Relaxed structures from a DFT study of C at the Σ19 (331)[1-10] symmetric tilt grain boundary in fcc Cu

They can include metastable forms and reference structures, such as a clean host or a free molecule. Learned potentials proposed many of the starting structures, and made any amorphous part.

A slab (CCu224), relaxed in r2SCAN with the first 40 atoms held:
225
Lattice="10.1135 0 0 5.0567 11.0209 0 0 0 35.09" pbc="T T F"
Cu 2.552 3.727 16.193
Cu 5.08 3.727 16.193
Cu 7.609 3.727 16.193
Cu 10.136 3.727 16.193
Cu 6.344 9.017 16.222
Cu 8.873 9.017 16.222
Cu 11.401 9.017 16.222
Cu 13.929 9.017 16.222
Cu 5.08 7.002 16.866
Cu 7.609 7.002 16.866
Cu 10.136 7.002 16.866
Cu 12.665 7.002 16.866
Cu 1.288 1.802 16.977
Cu 3.816 1.802 16.977
Cu 6.344 1.802 16.977
Cu 8.873 1.802 16.977
Cu 3.816 5.092 17.889
Cu 6.344 5.092 17.889
Cu 8.873 5.092 17.889
Cu 11.401 5.092 17.889
Cu 6.344 10.6 18.014
Cu 8.873 10.6 18.014
Cu 11.401 10.6 18.014
Cu 13.929 10.6 18.014
Cu 3.816 7.354 18.901
Cu 6.344 7.354 18.901
Cu 8.873 7.354 18.901
Cu 11.401 7.354 18.901
Cu 2.552 1.525 19.023
Cu 5.08 1.525 19.023
Cu 7.609 1.525 19.023
Cu 10.136 1.525 19.023
Cu 3.816 3.534 19.698
Cu 6.344 3.534 19.698
Cu 8.873 3.534 19.698
Cu 11.401 3.534 19.698
Cu 5.08 9.261 19.727
Cu 7.609 9.261 19.727
Cu 10.136 9.261 19.727
Cu 12.665 9.261 19.727
Cu 1.276 0.692 6.432
Cu 8.897 0.691 6.432
C 10.143 2.226 6.351
Cu 3.818 0.455 6.481
Cu 6.354 0.454 6.482
Cu 10.143 5.849 6.469
Cu 5.086 5.902 6.453
Cu 7.637 5.85 6.46
Cu 12.65 5.852 6.46
Cu 8.899 3.674 6.907
Cu 11.386 3.676 6.902
Cu 3.821 3.886 7.166
Cu 6.351 3.885 7.168
Cu 10.142 9.446 7.165
Cu 5.085 9.542 7.155
Cu 7.586 9.508 7.154
Cu 12.698 9.507 7.154
Cu 8.877 7.432 7.908
Cu 11.407 7.432 7.909
Cu 3.82 7.461 7.897
Cu 6.351 7.461 7.895
Cu 5.085 1.918 7.989
Cu 2.613 1.913 8.056
Cu 7.556 1.912 8.057
Cu 10.141 1.881 8.255
Cu 2.532 5.335 8.779
Cu 7.635 5.335 8.779
Cu 10.14 5.303 8.777
Cu 5.084 5.382 8.801
Cu 8.882 10.868 8.845
Cu 11.399 10.868 8.845
Cu 6.36 10.871 8.853
Cu 13.921 10.869 8.853
Cu 3.831 3.337 9.648
Cu 6.337 3.336 9.649
Cu 5.084 8.838 9.612
Cu 7.617 8.832 9.613
Cu 10.141 8.833 9.618
Cu 12.664 8.831 9.612
Cu 8.853 3.34 9.669
Cu 11.427 3.34 9.668
Cu 3.812 6.815 10.406
Cu 6.356 6.815 10.408
Cu 8.882 6.806 10.404
Cu 11.4 6.805 10.403
Cu 2.557 1.289 10.493
Cu 5.084 1.294 10.47
Cu 7.61 1.288 10.495
Cu 10.14 1.27 10.569
Cu 2.561 4.778 11.247
Cu 5.083 4.779 11.247
Cu 7.607 4.78 11.247
Cu 10.141 4.774 11.247
Cu 6.352 10.28 11.307
Cu 8.878 10.293 11.298
Cu 11.404 10.293 11.297
Cu 13.928 10.28 11.306
Cu 1.295 2.732 12.115
Cu 3.822 2.729 12.1
Cu 6.344 2.729 12.1
Cu 8.872 2.732 12.115
Cu 5.082 8.27 12.076
Cu 7.618 8.274 12.08
Cu 10.141 8.274 12.08
Cu 12.663 8.273 12.079
Cu 3.819 6.225 12.855
Cu 6.348 6.226 12.855
Cu 8.875 6.223 12.854
Cu 11.404 6.223 12.854
Cu 2.554 0.709 12.981
Cu 5.083 0.711 12.968
Cu 7.612 0.709 12.981
Cu 10.14 0.698 13.011
Cu 2.559 4.181 13.693
Cu 5.084 4.181 13.694
Cu 7.608 4.179 13.694
Cu 10.14 4.182 13.695
Cu 6.349 9.734 13.799
Cu 8.877 9.743 13.797
Cu 11.403 9.742 13.798
Cu 13.933 9.734 13.8
Cu 5.085 7.676 14.485
Cu 7.614 7.677 14.484
Cu 10.141 7.679 14.483
Cu 12.668 7.678 14.484
Cu 1.292 2.164 14.58
Cu 3.823 2.16 14.577
Cu 6.345 2.159 14.576
Cu 8.875 2.163 14.58
Cu 3.817 5.639 15.274
Cu 6.346 5.638 15.275
Cu 8.874 5.638 15.273
Cu 11.404 5.638 15.274
Cu 2.553 0.1 15.587
Cu 5.082 0.1 15.585
Cu 7.611 0.1 15.583
Cu 10.138 0.098 15.598
Cu 5.08 5.649 20.297
Cu 7.608 5.649 20.299
Cu 10.137 5.649 20.298
Cu 12.665 5.649 20.3
Cu 1.288 0.156 20.625
Cu 3.816 0.157 20.623
Cu 6.345 0.157 20.623
Cu 8.873 0.156 20.625
Cu 3.813 7.695 21.319
Cu 6.341 7.695 21.319
Cu 8.87 7.695 21.319
Cu 11.398 7.696 21.32
Cu 2.55 2.191 21.416
Cu 5.078 2.192 21.416
Cu 7.607 2.192 21.415
Cu 10.135 2.191 21.415
Cu 3.813 4.27 22.095
Cu 6.341 4.269 22.095
Cu 8.869 4.269 22.095
Cu 11.398 4.269 22.094
Cu 5.077 9.71 22.216
Cu 7.606 9.71 22.216
Cu 10.134 9.71 22.216
Cu 12.662 9.71 22.216
Cu 5.077 6.257 22.919
Cu 7.605 6.258 22.921
Cu 10.134 6.257 22.92
Cu 12.662 6.257 22.92
Cu 1.285 0.733 23.043
Cu 3.814 0.733 23.04
Cu 6.342 0.733 23.04
Cu 8.87 0.733 23.043
Cu 2.55 2.803 23.803
Cu 5.079 2.803 23.804
Cu 7.607 2.803 23.803
Cu 10.135 2.803 23.803
Cu 3.814 8.259 23.816
Cu 6.342 8.259 23.815
Cu 8.871 8.259 23.815
Cu 11.399 8.259 23.815
Cu 3.813 4.83 24.587
Cu 6.342 4.83 24.587
Cu 8.87 4.83 24.587
Cu 11.398 4.83 24.587
Cu 5.078 10.301 24.666
Cu 7.606 10.301 24.665
Cu 10.134 10.301 24.666
Cu 12.662 10.301 24.666
Cu 5.078 6.823 25.435
Cu 7.606 6.823 25.436
Cu 10.135 6.823 25.436
Cu 12.663 6.823 25.436
Cu 1.286 1.327 25.459
Cu 3.814 1.327 25.457
Cu 6.343 1.327 25.457
Cu 8.871 1.327 25.459
Cu 2.549 3.382 26.228
Cu 5.078 3.383 26.228
Cu 7.606 3.382 26.228
Cu 10.134 3.383 26.229
Cu 6.342 8.855 26.263
Cu 8.87 8.855 26.264
Cu 11.399 8.855 26.264
Cu 13.927 8.855 26.264
Cu 3.814 5.425 27.104
Cu 6.342 5.425 27.104
Cu 8.87 5.425 27.104
Cu 11.399 5.425 27.104
Cu 5.079 10.936 27.142
Cu 7.607 10.936 27.141
Cu 10.136 10.936 27.141
Cu 12.664 10.936 27.142
Cu 1.286 1.922 27.895
Cu 3.814 1.922 27.894
Cu 6.342 1.922 27.894
Cu 8.871 1.922 27.895
Cu 5.078 7.401 27.911
Cu 7.607 7.401 27.911
Cu 10.135 7.401 27.911
Cu 12.664 7.401 27.911
Cu 2.55 3.931 28.594
Cu 5.079 3.931 28.595
Cu 7.607 3.931 28.595
Cu 10.135 3.932 28.595
Cu 6.344 9.416 28.614
Cu 8.873 9.417 28.614
Cu 11.401 9.417 28.614
Cu 13.929 9.416 28.614

A slab (CCu224), relaxed in r2SCAN with the first 40 atoms held:
225
Lattice="10.1135 0 0 5.0567 11.0209 0 0 0 35.09" pbc="T T F"
Cu 2.552 3.727 16.193
Cu 5.08 3.727 16.193
Cu 7.609 3.727 16.193
Cu 10.136 3.727 16.193
Cu 6.344 9.017 16.222
Cu 8.873 9.017 16.222
Cu 11.401 9.017 16.222
Cu 13.929 9.017 16.222
Cu 5.08 7.002 16.866
Cu 7.609 7.002 16.866
Cu 10.136 7.002 16.866
Cu 12.665 7.002 16.866
Cu 1.288 1.802 16.977
Cu 3.816 1.802 16.977
Cu 6.344 1.802 16.977
Cu 8.873 1.802 16.977
Cu 3.816 5.092 17.889
Cu 6.344 5.092 17.889
Cu 8.873 5.092 17.889
Cu 11.401 5.092 17.889
Cu 6.344 10.6 18.014
Cu 8.873 10.6 18.014
Cu 11.401 10.6 18.014
Cu 13.929 10.6 18.014
Cu 3.816 7.354 18.901
Cu 6.344 7.354 18.901
Cu 8.873 7.354 18.901
Cu 11.401 7.354 18.901
Cu 2.552 1.525 19.023
Cu 5.08 1.525 19.023
Cu 7.609 1.525 19.023
Cu 10.136 1.525 19.023
Cu 3.816 3.534 19.698
Cu 6.344 3.534 19.698
Cu 8.873 3.534 19.698
Cu 11.401 3.534 19.698
Cu 5.08 9.261 19.727
Cu 7.609 9.261 19.727
Cu 10.136 9.261 19.727
Cu 12.665 9.261 19.727
Cu 10.355 6.844 6.16
Cu 1.307 0.402 6.454
Cu 3.827 0.389 6.459
Cu 6.338 0.379 6.467
Cu 8.878 0.429 6.487
Cu 7.881 5.843 6.506
Cu 5.186 5.932 6.48
Cu 12.746 6.054 6.47
C 9.741 5.16 6.621
Cu 11.322 4.024 7.035
Cu 8.793 3.617 7.076
Cu 10.174 9.366 7.113
Cu 6.34 3.889 7.184
Cu 3.795 3.955 7.152
Cu 5.113 9.43 7.181
Cu 7.629 9.419 7.165
Cu 12.7 9.406 7.153
Cu 5.058 1.906 7.94
Cu 2.544 1.961 7.893
Cu 7.553 1.819 8.009
Cu 10.17 1.863 7.979
Cu 3.889 7.45 7.99
Cu 6.406 7.417 7.954
Cu 8.889 7.499 8.039
Cu 11.502 7.497 8.089
Cu 10.084 5.393 8.691
Cu 2.541 5.369 8.812
Cu 5.079 5.363 8.82
Cu 11.393 10.833 8.844
Cu 6.371 10.879 8.83
Cu 8.885 10.87 8.818
Cu 13.941 10.855 8.848
Cu 7.583 5.347 8.853
Cu 3.809 3.313 9.599
Cu 6.333 3.292 9.626
Cu 8.859 3.291 9.599
Cu 11.393 3.336 9.566
Cu 5.109 8.852 9.652
Cu 7.615 8.863 9.663
Cu 10.144 8.864 9.691
Cu 12.703 8.87 9.697
Cu 2.555 1.306 10.43
Cu 5.08 1.284 10.449
Cu 3.813 6.817 10.444
Cu 6.345 6.82 10.447
Cu 8.871 6.812 10.448
Cu 7.61 1.274 10.477
Cu 10.145 1.292 10.458
Cu 11.391 6.808 10.454
Cu 7.608 4.746 11.249
Cu 2.551 4.753 11.232
Cu 5.081 4.755 11.235
Cu 10.133 4.757 11.197
Cu 6.353 10.315 11.309
Cu 8.872 10.321 11.313
Cu 11.406 10.312 11.329
Cu 13.943 10.309 11.328
Cu 1.289 2.728 12.064
Cu 3.82 2.719 12.075
Cu 6.345 2.712 12.091
Cu 8.877 2.723 12.078
Cu 5.083 8.287 12.098
Cu 7.61 8.292 12.105
Cu 10.135 8.292 12.117
Cu 12.665 8.284 12.118
Cu 3.816 6.215 12.855
Cu 6.346 6.215 12.861
Cu 8.876 6.214 12.855
Cu 11.399 6.209 12.856
Cu 2.552 0.726 12.967
Cu 5.081 0.719 12.98
Cu 7.615 0.719 12.988
Cu 10.142 0.722 12.977
Cu 2.553 4.168 13.68
Cu 5.082 4.17 13.681
Cu 7.611 4.168 13.688
Cu 10.141 4.17 13.677
Cu 13.935 9.75 13.814
Cu 6.347 9.754 13.807
Cu 8.871 9.755 13.811
Cu 11.405 9.753 13.818
Cu 5.084 7.677 14.486
Cu 7.612 7.677 14.487
Cu 10.14 7.676 14.491
Cu 12.669 7.674 14.492
Cu 1.292 2.165 14.571
Cu 3.819 2.163 14.574
Cu 6.347 2.162 14.58
Cu 8.879 2.165 14.575
Cu 3.818 5.632 15.27
Cu 6.346 5.633 15.273
Cu 8.875 5.633 15.269
Cu 11.404 5.632 15.271
Cu 2.552 0.105 15.59
Cu 5.081 0.104 15.591
Cu 7.612 0.105 15.594
Cu 10.139 0.105 15.592
Cu 5.08 5.649 20.298
Cu 7.609 5.649 20.299
Cu 10.137 5.65 20.299
Cu 12.666 5.649 20.299
Cu 1.288 0.157 20.623
Cu 3.817 0.157 20.623
Cu 6.346 0.157 20.623
Cu 8.874 0.157 20.624
Cu 3.814 7.695 21.319
Cu 6.343 7.695 21.319
Cu 8.87 7.695 21.319
Cu 11.399 7.695 21.32
Cu 2.55 2.192 21.416
Cu 5.079 2.192 21.416
Cu 7.608 2.192 21.415
Cu 10.136 2.192 21.415
Cu 3.814 4.269 22.095
Cu 6.342 4.27 22.095
Cu 8.871 4.27 22.094
Cu 11.399 4.27 22.094
Cu 5.079 9.71 22.215
Cu 7.607 9.71 22.215
Cu 10.135 9.71 22.215
Cu 12.664 9.71 22.215
Cu 5.078 6.257 22.92
Cu 7.606 6.258 22.921
Cu 10.135 6.258 22.921
Cu 12.663 6.258 22.92
Cu 1.286 0.733 23.041
Cu 3.815 0.733 23.04
Cu 6.343 0.733 23.04
Cu 8.871 0.733 23.041
Cu 2.551 2.804 23.803
Cu 5.08 2.804 23.803
Cu 7.608 2.804 23.803
Cu 10.137 2.804 23.803
Cu 3.816 8.26 23.815
Cu 6.344 8.259 23.815
Cu 8.872 8.26 23.814
Cu 11.4 8.26 23.814
Cu 3.815 4.83 24.587
Cu 6.343 4.83 24.587
Cu 8.871 4.83 24.587
Cu 11.4 4.83 24.587
Cu 5.079 10.301 24.664
Cu 7.608 10.301 24.664
Cu 10.136 10.302 24.664
Cu 12.664 10.301 24.664
Cu 5.08 6.823 25.436
Cu 7.608 6.823 25.436
Cu 10.136 6.823 25.436
Cu 12.665 6.823 25.436
Cu 1.288 1.327 25.457
Cu 3.816 1.327 25.456
Cu 6.344 1.327 25.457
Cu 8.873 1.327 25.458
Cu 2.551 3.383 26.228
Cu 5.079 3.383 26.228
Cu 7.608 3.383 26.228
Cu 10.136 3.383 26.228
Cu 6.344 8.856 26.263
Cu 8.872 8.856 26.263
Cu 11.4 8.856 26.263
Cu 13.929 8.855 26.263
Cu 3.816 5.426 27.104
Cu 6.344 5.426 27.104
Cu 8.872 5.426 27.103
Cu 11.401 5.426 27.104
Cu 5.081 10.936 27.14
Cu 7.609 10.936 27.14
Cu 10.137 10.936 27.14
Cu 12.666 10.936 27.14
Cu 1.288 1.922 27.895
Cu 3.816 1.923 27.893
Cu 6.344 1.922 27.894
Cu 8.873 1.922 27.895
Cu 5.08 7.402 27.911
Cu 7.609 7.402 27.911
Cu 10.137 7.402 27.911
Cu 12.665 7.402 27.911
Cu 2.553 3.932 28.594
Cu 5.081 3.932 28.594
Cu 7.609 3.932 28.595
Cu 10.137 3.932 28.594
Cu 6.346 9.417 28.613
Cu 8.874 9.417 28.613
Cu 11.402 9.417 28.613
Cu 13.931 9.417 28.613

A slab (CCu223), relaxed in r2SCAN with the first 40 atoms held:
224
Lattice="10.1135 0 0 5.0567 11.0209 0 0 0 35.09" pbc="T T F"
Cu 2.552 3.727 16.193
Cu 5.08 3.727 16.193
Cu 7.609 3.727 16.193
Cu 10.136 3.727 16.193
Cu 6.344 9.017 16.222
Cu 8.873 9.017 16.222
Cu 11.401 9.017 16.222
Cu 13.929 9.017 16.222
Cu 5.08 7.002 16.866
Cu 7.609 7.002 16.866
Cu 10.136 7.002 16.866
Cu 12.665 7.002 16.866
Cu 1.288 1.802 16.977
Cu 3.816 1.802 16.977
Cu 6.344 1.802 16.977
Cu 8.873 1.802 16.977
Cu 3.816 5.092 17.889
Cu 6.344 5.092 17.889
Cu 8.873 5.092 17.889
Cu 11.401 5.092 17.889
Cu 6.344 10.6 18.014
Cu 8.873 10.6 18.014
Cu 11.401 10.6 18.014
Cu 13.929 10.6 18.014
Cu 3.816 7.354 18.901
Cu 6.344 7.354 18.901
Cu 8.873 7.354 18.901
Cu 11.401 7.354 18.901
Cu 2.552 1.525 19.023
Cu 5.08 1.525 19.023
Cu 7.609 1.525 19.023
Cu 10.136 1.525 19.023
Cu 3.816 3.534 19.698
Cu 6.344 3.534 19.698
Cu 8.873 3.534 19.698
Cu 11.401 3.534 19.698
Cu 5.08 9.261 19.727
Cu 7.609 9.261 19.727
Cu 10.136 9.261 19.727
Cu 12.665 9.261 19.727
Cu 7.397 5.915 6.402
Cu 1.276 0.417 6.468
Cu 3.801 0.424 6.464
Cu 6.332 0.43 6.469
Cu 8.859 0.436 6.476
Cu 4.983 5.918 6.458
Cu 12.654 5.924 6.497
Cu 8.849 3.805 7.118
Cu 6.275 3.864 7.149
Cu 3.781 3.887 7.166
Cu 11.407 3.883 7.19
C 9.061 5.671 7.223
Cu 5.062 9.442 7.176
Cu 7.595 9.441 7.186
Cu 12.652 9.442 7.18
Cu 10.134 9.468 7.2
Cu 8.885 7.45 7.89
Cu 2.539 1.895 7.967
Cu 5.06 1.897 7.97
Cu 7.587 1.891 7.971
Cu 10.132 1.889 7.971
Cu 6.298 7.45 7.953
Cu 3.793 7.45 7.963
Cu 11.411 7.451 7.97
Cu 2.56 5.366 8.825
Cu 5.093 5.361 8.818
Cu 7.622 5.358 8.827
Cu 10.18 5.382 8.763
Cu 6.337 10.871 8.847
Cu 8.861 10.876 8.846
Cu 13.923 10.876 8.849
Cu 11.395 10.879 8.852
Cu 3.819 3.307 9.623
Cu 6.343 3.308 9.62
Cu 8.876 3.299 9.622
Cu 11.402 3.311 9.63
Cu 5.078 8.849 9.647
Cu 7.61 8.839 9.633
Cu 10.127 8.845 9.64
Cu 12.661 8.857 9.654
Cu 3.825 6.823 10.44
Cu 6.347 6.818 10.44
Cu 8.879 6.82 10.443
Cu 11.409 6.818 10.446
Cu 2.551 1.291 10.463
Cu 5.077 1.286 10.467
Cu 7.608 1.291 10.469
Cu 10.139 1.289 10.469
Cu 2.555 4.761 11.238
Cu 5.083 4.761 11.234
Cu 7.606 4.755 11.247
Cu 10.144 4.763 11.229
Cu 6.347 10.303 11.309
Cu 8.872 10.302 11.31
Cu 11.4 10.305 11.311
Cu 13.931 10.304 11.312
Cu 1.29 2.721 12.092
Cu 3.817 2.724 12.089
Cu 6.343 2.719 12.089
Cu 8.876 2.726 12.086
Cu 5.082 8.289 12.102
Cu 7.611 8.285 12.093
Cu 10.141 8.287 12.095
Cu 12.669 8.285 12.099
Cu 3.819 6.217 12.855
Cu 6.345 6.218 12.858
Cu 8.875 6.216 12.853
Cu 11.402 6.218 12.862
Cu 2.554 0.716 12.973
Cu 5.081 0.716 12.976
Cu 7.611 0.717 12.977
Cu 10.138 0.715 12.978
Cu 2.552 4.175 13.686
Cu 5.083 4.173 13.686
Cu 7.61 4.169 13.693
Cu 10.141 4.172 13.687
Cu 6.348 9.748 13.806
Cu 8.875 9.748 13.806
Cu 11.404 9.749 13.807
Cu 13.931 9.75 13.811
Cu 5.084 7.677 14.488
Cu 7.613 7.677 14.485
Cu 10.14 7.678 14.486
Cu 12.67 7.678 14.487
Cu 1.292 2.16 14.575
Cu 3.819 2.162 14.576
Cu 6.348 2.161 14.576
Cu 8.877 2.162 14.575
Cu 3.818 5.635 15.272
Cu 6.347 5.635 15.272
Cu 8.875 5.636 15.269
Cu 11.403 5.636 15.274
Cu 2.553 0.102 15.589
Cu 5.082 0.103 15.588
Cu 7.609 0.103 15.592
Cu 10.139 0.102 15.591
Cu 5.08 5.649 20.299
Cu 7.608 5.649 20.298
Cu 10.137 5.649 20.299
Cu 12.666 5.649 20.299
Cu 1.288 0.157 20.624
Cu 3.817 0.157 20.623
Cu 6.345 0.157 20.624
Cu 8.873 0.157 20.624
Cu 3.814 7.695 21.319
Cu 6.342 7.695 21.32
Cu 8.871 7.695 21.319
Cu 11.399 7.695 21.32
Cu 2.55 2.192 21.416
Cu 5.079 2.192 21.416
Cu 7.607 2.192 21.416
Cu 10.136 2.192 21.416
Cu 3.814 4.269 22.095
Cu 6.342 4.27 22.095
Cu 8.87 4.269 22.094
Cu 11.399 4.27 22.095
Cu 5.078 9.71 22.216
Cu 7.606 9.71 22.215
Cu 10.135 9.71 22.215
Cu 12.663 9.71 22.215
Cu 5.078 6.258 22.921
Cu 7.606 6.258 22.92
Cu 10.135 6.258 22.921
Cu 12.663 6.258 22.92
Cu 1.286 0.733 23.041
Cu 3.814 0.734 23.04
Cu 6.343 0.733 23.042
Cu 8.871 0.734 23.041
Cu 2.551 2.804 23.803
Cu 5.08 2.804 23.803
Cu 7.608 2.804 23.804
Cu 10.136 2.804 23.804
Cu 3.815 8.26 23.815
Cu 6.343 8.26 23.815
Cu 8.872 8.26 23.814
Cu 11.4 8.26 23.814
Cu 3.814 4.83 24.587
Cu 6.343 4.83 24.587
Cu 8.871 4.83 24.587
Cu 11.399 4.83 24.587
Cu 5.079 10.302 24.665
Cu 7.607 10.302 24.664
Cu 10.135 10.302 24.664
Cu 12.664 10.302 24.665
Cu 5.079 6.824 25.436
Cu 7.608 6.824 25.436
Cu 10.136 6.824 25.436
Cu 12.664 6.823 25.436
Cu 1.287 1.328 25.457
Cu 3.816 1.327 25.457
Cu 6.344 1.327 25.458
Cu 8.872 1.327 25.458
Cu 2.55 3.383 26.228
Cu 5.079 3.383 26.228
Cu 7.607 3.383 26.229
Cu 10.135 3.383 26.229
Cu 6.343 8.856 26.263
Cu 8.872 8.856 26.263
Cu 11.4 8.856 26.263
Cu 13.929 8.856 26.263
Cu 3.815 5.426 27.104
Cu 6.343 5.426 27.104
Cu 8.872 5.426 27.104
Cu 11.4 5.426 27.104
Cu 5.08 10.937 27.141
Cu 7.609 10.937 27.14
Cu 10.137 10.937 27.14
Cu 12.665 10.937 27.141
Cu 1.287 1.922 27.895
Cu 3.816 1.923 27.894
Cu 6.344 1.922 27.895
Cu 8.872 1.922 27.895
Cu 5.08 7.402 27.912
Cu 7.608 7.402 27.911
Cu 10.137 7.402 27.911
Cu 12.665 7.402 27.911
Cu 2.552 3.932 28.594
Cu 5.08 3.932 28.595
Cu 7.608 3.932 28.595
Cu 10.137 3.932 28.595
Cu 6.346 9.418 28.614
Cu 8.874 9.418 28.613
Cu 11.402 9.418 28.613
Cu 13.931 9.418 28.614

A slab (Cu223), relaxed in r2SCAN with the first 40 atoms held:
223
Lattice="10.1135 0 0 5.0567 11.0209 0 0 0 35.09" pbc="T T F"
Cu 2.552 3.727 16.193
Cu 5.08 3.727 16.193
Cu 7.609 3.727 16.193
Cu 10.137 3.727 16.193
Cu 6.344 9.017 16.222
Cu 8.873 9.017 16.222
Cu 11.401 9.017 16.222
Cu 13.929 9.017 16.222
Cu 5.08 7.002 16.866
Cu 7.609 7.002 16.866
Cu 10.137 7.002 16.866
Cu 12.665 7.002 16.866
Cu 1.288 1.802 16.977
Cu 3.816 1.802 16.977
Cu 6.344 1.802 16.977
Cu 8.873 1.802 16.977
Cu 3.816 5.092 17.889
Cu 6.344 5.092 17.889
Cu 8.873 5.092 17.889
Cu 11.401 5.092 17.889
Cu 6.344 10.6 18.014
Cu 8.873 10.6 18.014
Cu 11.401 10.6 18.014
Cu 13.929 10.6 18.014
Cu 3.816 7.354 18.901
Cu 6.344 7.354 18.901
Cu 8.873 7.354 18.901
Cu 11.401 7.354 18.901
Cu 2.552 1.525 19.023
Cu 5.08 1.525 19.023
Cu 7.609 1.525 19.023
Cu 10.137 1.525 19.023
Cu 3.816 3.534 19.697
Cu 6.344 3.534 19.697
Cu 8.873 3.534 19.697
Cu 11.401 3.534 19.697
Cu 5.08 9.261 19.727
Cu 7.609 9.261 19.727
Cu 10.137 9.261 19.727
Cu 12.665 9.261 19.727
Cu 1.289 0.395 6.474
Cu 3.817 0.4 6.475
Cu 6.345 0.4 6.475
Cu 8.872 0.395 6.474
Cu 5.081 5.932 6.483
Cu 7.563 5.93 6.505
Cu 12.712 5.931 6.506
Cu 3.819 3.905 7.175
Cu 6.343 3.905 7.175
Cu 8.864 3.916 7.199
Cu 11.411 3.917 7.201
Cu 5.08 9.415 7.184
Cu 7.616 9.411 7.185
Cu 10.138 9.424 7.202
Cu 12.659 9.41 7.185
Cu 2.552 1.906 7.95
Cu 10.136 1.915 7.941
Cu 5.08 1.912 7.952
Cu 7.608 1.906 7.95
Cu 3.814 7.438 7.981
Cu 6.345 7.438 7.981
Cu 8.88 7.419 7.97
Cu 11.392 7.418 7.97
Cu 10.136 5.393 8.728
Cu 2.537 5.368 8.826
Cu 5.079 5.362 8.84
Cu 7.621 5.367 8.825
Cu 6.342 10.878 8.839
Cu 8.87 10.883 8.844
Cu 11.402 10.884 8.844
Cu 13.929 10.878 8.84
Cu 3.814 3.307 9.624
Cu 6.343 3.308 9.624
Cu 8.877 3.316 9.616
Cu 11.394 3.316 9.617
Cu 5.079 8.848 9.65
Cu 10.135 8.848 9.643
Cu 12.662 8.851 9.65
Cu 7.608 8.851 9.65
Cu 8.877 6.815 10.437
Cu 11.395 6.815 10.438
Cu 2.548 1.297 10.459
Cu 5.08 1.294 10.462
Cu 7.611 1.297 10.459
Cu 10.136 1.297 10.454
Cu 3.813 6.819 10.451
Cu 6.345 6.819 10.451
Cu 2.552 4.757 11.24
Cu 7.607 4.757 11.239
Cu 10.136 4.764 11.22
Cu 5.079 4.754 11.251
Cu 6.343 10.308 11.305
Cu 8.872 10.307 11.306
Cu 11.4 10.307 11.306
Cu 13.929 10.308 11.305
Cu 1.286 2.725 12.085
Cu 3.816 2.719 12.092
Cu 6.344 2.719 12.092
Cu 8.873 2.725 12.085
Cu 5.079 8.289 12.101
Cu 7.609 8.289 12.099
Cu 10.136 8.287 12.094
Cu 12.663 8.289 12.099
Cu 3.816 6.218 12.863
Cu 6.343 6.217 12.863
Cu 8.872 6.217 12.855
Cu 11.4 6.217 12.854
Cu 2.55 0.716 12.971
Cu 5.08 0.715 12.975
Cu 7.609 0.716 12.971
Cu 10.137 0.717 12.97
Cu 2.552 4.171 13.687
Cu 5.081 4.169 13.693
Cu 7.609 4.171 13.687
Cu 10.137 4.173 13.682
Cu 8.873 9.749 13.807
Cu 11.401 9.75 13.807
Cu 6.345 9.75 13.807
Cu 13.929 9.751 13.807
Cu 5.082 7.679 14.489
Cu 7.611 7.678 14.487
Cu 10.139 7.678 14.485
Cu 12.667 7.678 14.487
Cu 1.289 2.161 14.574
Cu 3.818 2.159 14.577
Cu 6.347 2.159 14.577
Cu 8.875 2.161 14.574
Cu 3.818 5.635 15.273
Cu 6.346 5.635 15.273
Cu 8.875 5.635 15.27
Cu 11.403 5.635 15.271
Cu 2.552 0.103 15.589
Cu 5.081 0.102 15.591
Cu 7.609 0.103 15.589
Cu 10.137 0.104 15.589
Cu 5.08 5.648 20.298
Cu 7.609 5.649 20.298
Cu 10.137 5.649 20.298
Cu 12.665 5.649 20.298
Cu 1.289 0.157 20.624
Cu 3.817 0.157 20.624
Cu 6.345 0.157 20.624
Cu 8.873 0.157 20.624
Cu 3.814 7.695 21.319
Cu 6.342 7.695 21.319
Cu 8.871 7.695 21.319
Cu 11.399 7.695 21.319
Cu 2.551 2.192 21.416
Cu 5.079 2.192 21.416
Cu 7.608 2.192 21.415
Cu 10.136 2.192 21.415
Cu 3.814 4.269 22.095
Cu 6.342 4.269 22.095
Cu 8.871 4.269 22.094
Cu 11.399 4.27 22.094
Cu 5.078 9.71 22.215
Cu 7.606 9.71 22.215
Cu 10.135 9.71 22.215
Cu 12.663 9.71 22.215
Cu 5.078 6.257 22.919
Cu 7.606 6.257 22.92
Cu 10.135 6.257 22.92
Cu 12.663 6.257 22.92
Cu 1.286 0.733 23.041
Cu 3.814 0.733 23.041
Cu 6.343 0.733 23.041
Cu 8.871 0.733 23.041
Cu 2.551 2.803 23.803
Cu 5.079 2.803 23.804
Cu 7.608 2.804 23.803
Cu 10.136 2.804 23.803
Cu 3.815 8.259 23.814
Cu 6.343 8.259 23.814
Cu 8.872 8.259 23.814
Cu 11.4 8.259 23.814
Cu 3.814 4.83 24.587
Cu 6.343 4.83 24.587
Cu 8.871 4.83 24.587
Cu 11.399 4.83 24.587
Cu 5.079 10.301 24.664
Cu 7.607 10.301 24.664
Cu 10.135 10.301 24.664
Cu 12.664 10.301 24.664
Cu 5.079 6.823 25.435
Cu 7.607 6.823 25.435
Cu 10.136 6.823 25.435
Cu 12.664 6.823 25.435
Cu 1.286 1.327 25.457
Cu 3.815 1.327 25.457
Cu 6.344 1.327 25.457
Cu 8.872 1.327 25.457
Cu 2.55 3.382 26.228
Cu 5.078 3.382 26.228
Cu 7.607 3.383 26.228
Cu 10.135 3.383 26.228
Cu 6.343 8.855 26.263
Cu 8.871 8.855 26.263
Cu 11.4 8.855 26.262
Cu 13.928 8.855 26.263
Cu 3.814 5.426 27.103
Cu 6.343 5.426 27.103
Cu 8.871 5.426 27.103
Cu 11.4 5.426 27.103
Cu 5.08 10.936 27.14
Cu 7.608 10.936 27.14
Cu 10.137 10.936 27.14
Cu 12.665 10.936 27.14
Cu 1.287 1.922 27.894
Cu 3.815 1.922 27.894
Cu 6.343 1.922 27.894
Cu 8.872 1.922 27.894
Cu 5.08 7.402 27.91
Cu 7.608 7.402 27.91
Cu 10.136 7.402 27.91
Cu 12.664 7.402 27.91
Cu 2.551 3.931 28.594
Cu 5.08 3.931 28.594
Cu 7.608 3.931 28.594
Cu 10.136 3.931 28.594
Cu 6.345 9.417 28.613
Cu 8.873 9.417 28.613
Cu 11.402 9.417 28.613
Cu 13.93 9.416 28.613
